Relaxed surfaces of Ta5W2C5 (P4/nmm)

Miller indices refer to the conventional cell with roughly a = 3.2 Å, c = 28.8 Å. A slab's termination, or an adsorbate's site, needn't be the most stable one. Unless it was free, the lattice is the bulk crystal's, which may come from another functional.

A (001) slab (10 C, 10 Ta and 4 W atoms), relaxed in r2SCAN:
24
Lattice="3.1601 0 0 0 3.1601 0 0 0 41.4459" pbc="T T F"
C 1.58 0 7.408
Ta 0 1.58 7.61
Ta 1.58 0 9.742
C 0 1.58 9.674
Ta 0 1.58 11.876
C 1.58 0 11.954
Ta 1.58 0 14.194
C 0 1.58 14.159
C 1.58 0 16.318
Ta 0 1.58 16.422
W 1.58 0 18.412
W 0 1.58 19.895
W 1.58 0 21.551
W 0 1.58 23.034
Ta 1.58 0 25.024
C 0 1.58 25.127
C 1.58 0 27.287
Ta 0 1.58 27.252
C 0 1.58 29.492
Ta 1.58 0 29.57
Ta 0 1.58 31.704
C 1.58 0 31.772
Ta 1.58 0 33.836
C 0 1.58 34.038
